Relaxed crystal structures

LuB2 (P6/mmm), relaxed in PBE:
{"group": "P6/mmm", "cell": {"a": 3.234, "c": 3.698}, "sites": [["Lu", "1a", 0, 0, 0], ["B", "2d", "1/3", "2/3", 0.5]]}

ReB2 (P63/mmc), relaxed in PBE:
{"group": "P6_3/mmc", "cell": {"a": 2.912, "c": 7.489}, "sites": [["Re", "2c", "1/3", "2/3", 0.25], ["B", "4f", "1/3", "2/3", 0.5478]]}

TiB2 (P6/mmm), relaxed in PBE:
{"group": "P6/mmm", "cell": {"a": 3.032, "c": 3.224}, "sites": [["Ti", "1a", 0, 0, 0], ["B", "2d", "1/3", "2/3", 0.5]]}

TiTa2B6 (P6/mmm), relaxed in PBE:
{"group": "P6/mmm", "cell": {"a": 3.083, "c": 9.829}, "sites": [["Ti", "1a", 0, 0, 0], ["Ta", "2e", 0, 0, 0.332], ["B", "4h", "1/3", "2/3", 0.1606], ["B", "2d", "1/3", "2/3", 0.5]]}

Ta3B7 (P6/m), relaxed in PBE:
{"group": "P6/m", "cell": {"a": 8.125, "c": 3.312}, "sites": [["Ta", "6j", 0.1428, 0.4283, 0], ["B", "6k", 0.1858, 0.232, 0.5], ["B", "6k", 0.4737, 0.0944, 0.5], ["B", "2d", "1/3", "2/3", 0.5]]}

Ta5B12 (P6/mmm), relaxed in PBE:
{"group": "P6/mmm", "cell": {"a": 5.302, "c": 6.618}, "sites": [["Ta", "1a", 0, 0, 0], ["Ta", "2c", "1/3", "2/3", 0], ["Ta", "2d", "1/3", "2/3", 0.5], ["B", "12n", 0.3296, 0, 0.2545]]}

Ta5B12 (Immm), no spin, relaxed in PBE:
{"group": "Immm", "cell": {"a": 5.3, "b": 9.184, "c": 6.618}, "sites": [["Ta", "4g", 0, 0.3313, 0], ["Ta", "4h", 0, 0.335, 0.5], ["Ta", "2c", 0.5, 0.5, 0], ["B", "8m", 0.3297, 0, 0.2433], ["B", "16o", 0.1651, 0.1645, 0.2427]]}

WB3 (P63/mmc), relaxed in PBE:
{"group": "P6_3/mmc", "cell": {"a": 5.199, "c": 6.324}, "sites": [["W", "2b", 0, 0, 0.25], ["W", "2c", "1/3", "2/3", 0.25], ["B", "12i", 0.3347, 0, 0]]}

Ta3B4 (Immm), relaxed in PBE:
{"group": "Immm", "cell": {"a": 3.303, "b": 14.056, "c": 3.143}, "sites": [["Ta", "2c", 0.5, 0.5, 0], ["Ta", "4g", 0, 0.1851, 0], ["B", "4g", 0, 0.3666, 0], ["B", "4h", 0, 0.4359, 0.5]]}

Ta3B7 (C2/m), relaxed in PBE:
{"group": "C2/m", "cell": {"a": 11.343, "b": 5.315, "c": 6.964, "beta": 116.01}, "sites": [["Ta", "4i", 0.8585, 0, 0.2825], ["Ta", "4i", 0.716, 0, 0.5713], ["Ta", "4i", 0.5705, 0, 0.8586], ["B", "8j", 0.1396, 0.3294, 0.2093], ["B", "8j", 0.2902, 0.3347, 0.9323], ["B", "8j", 0.4317, 0.3361, 0.6519], ["B", "4h", 0, 0.3321, 0.5]]}
